Relaxed point defects in DyPtBi (F-43m)

Each is one defect in a periodic cell, named by the atoms that it adds and removes. Nearby atoms may have rearranged, and its site needn't be the most stable one. Unless it was free, the lattice is the bulk crystal's, which may come from another functional.

One interstitial N atom (Bi27Dy27NPt27), relaxed in r2SCAN with the lattice free:
82
Lattice="10.0188 -0.0088 -10.0403 -10.0627 -10.0627 -0.0527 -10.0276 10.0276 0" pbc="T T T"
Dy -3.41 -6.718 -10.074
Dy -6.72 -3.408 -10.074
Dy -6.711 3.319 -10.062
Bi -0.018 -6.699 -10.046
Dy -10.058 -0.028 -9.976
Bi -6.701 -0.016 -10.046
Pt -1.72 -5.072 -8.425
Pt -5.074 -1.717 -8.425
Pt 1.655 -1.698 -8.411
Pt 4.99 1.641 -8.369
Pt -8.375 1.655 -8.36
Pt -1.701 1.658 -8.411
Pt -5.037 4.993 -8.389
Pt 1.639 4.992 -8.369
Pt -1.688 8.342 -8.348
Dy -3.425 -3.423 -6.807
Bi -0.028 -3.408 -6.764
Bi -3.411 -0.026 -6.764
Bi -3.398 -6.747 -6.736
Bi -6.75 -3.395 -6.736
Dy 3.319 -3.355 -6.704
Bi -10.064 -0.034 -6.702
Dy -6.704 -0.029 -6.705
Dy -0.045 -0.043 -6.748
Bi 3.316 -0.029 -6.705
Dy -10.059 3.326 -6.705
Bi -6.702 3.328 -6.704
Dy -3.357 3.321 -6.704
Bi -0.031 3.318 -6.705
Dy 3.304 3.307 -6.701
Bi -3.365 6.665 -6.707
Dy -0.011 6.676 -6.687
Dy -3.354 10.019 -6.687
Pt -1.748 -1.745 -5.373
Pt -5.1 -5.098 -5.077
Pt -5.025 1.662 -5.055
Pt -8.368 5.004 -5.055
Pt -8.388 -1.7 -5.049
Pt -11.73 1.642 -5.049
Pt 1.638 1.64 -5.019
Pt -1.693 5.014 -5.021
Pt -5.016 8.337 -5.021
Dy -10.083 -6.654 -3.393
Bi -6.742 -6.74 -3.388
Bi -3.465 -3.463 -3.415
Bi -10.069 -3.357 -3.39
Dy -6.726 -3.372 -3.378
Dy -16.684 -0.053 -3.393
Bi -13.387 -0.039 -3.39
Dy -10.038 -0.008 -3.37
Bi -6.668 -0.02 -3.374
Dy -13.402 3.304 -3.378
Dy -6.701 3.329 -3.367
Bi -10.05 3.362 -3.374
Dy -0.102 -3.163 -3.332
N -1.306 -1.304 -3.337
Dy -3.166 -0.1 -3.332
Bi -3.357 3.309 -3.344
Bi -6.721 6.673 -3.344
Dy -3.355 6.675 -3.344
Bi 0.222 0.224 -3.032
Pt -8.382 -5.031 -1.703
Pt -11.726 -1.696 -1.716
Pt -5.023 -1.7 -1.698
Pt -15.061 1.648 -1.703
Pt -8.371 1.659 -1.704
Pt -11.73 5.007 -1.698
Pt -5.028 5.002 -1.685
Pt -1.651 1.766 -1.588
Pt -8.264 8.379 -1.588
Bi -13.406 -3.376 -0.065
Dy -10.052 -3.362 -0.036
Bi -6.697 -3.363 -0.028
Dy -3.344 -3.342 -0.03
Dy -13.392 -0.022 -0.036
Bi -10.045 -0.015 -0.035
Dy -6.688 -0.015 -0.031
Bi -3.339 -0.002 -0.01
Bi -13.393 3.333 -0.028
Dy -10.045 3.341 -0.031
Bi -6.704 3.326 -0.008
Bi -10.032 6.691 -0.01
